Relaxed surfaces of BaGeN2 (Cmce)

Miller indices refer to the conventional cell with roughly a = 5.8 Å, b = 11.6 Å, c = 8.1 Å. A slab's termination, or an adsorbate's site, needn't be the most stable one. Unless it was free, the lattice is the bulk crystal's, which may come from another functional.

A (001) slab (8 Ba, 8 Ge and 16 N atoms), relaxed in r2SCAN+rVV10:
32
Lattice="5.7886 0 0 2.8943 5.8856 0 0 0 30.0793" pbc="T T F"
Ba 5.789 3.783 8.061
N 2.894 4.725 8.173
Ge 5.789 0.491 8.717
N 1.384 1.515 9.326
N 4.405 1.515 9.326
Ge 2.894 0.71 10.011
N 5.789 4.741 10.443
Ba 2.894 3.812 10.68
Ba 5.789 2.045 11.792
N 2.894 1.223 11.882
Ge 5.789 5.274 12.278
N 4.356 4.472 13.112
N 7.221 4.472 13.112
Ge 2.894 5.246 13.91
N 5.789 1.204 14.345
Ba 2.894 2.004 14.508
Ba 5.789 3.881 15.571
N 2.894 4.682 15.734
Ge 5.789 0.639 16.169
N 1.462 1.413 16.967
N 4.327 1.413 16.967
Ge 2.894 0.612 17.802
N 5.789 4.662 18.198
Ba 2.894 3.841 18.287
Ba 5.789 2.073 19.399
N 2.894 1.145 19.637
Ge 5.789 5.176 20.068
N 4.278 4.37 20.753
N 7.299 4.37 20.753
Ge 2.894 5.394 21.362
N 5.789 1.16 21.907
Ba 2.894 2.103 22.018
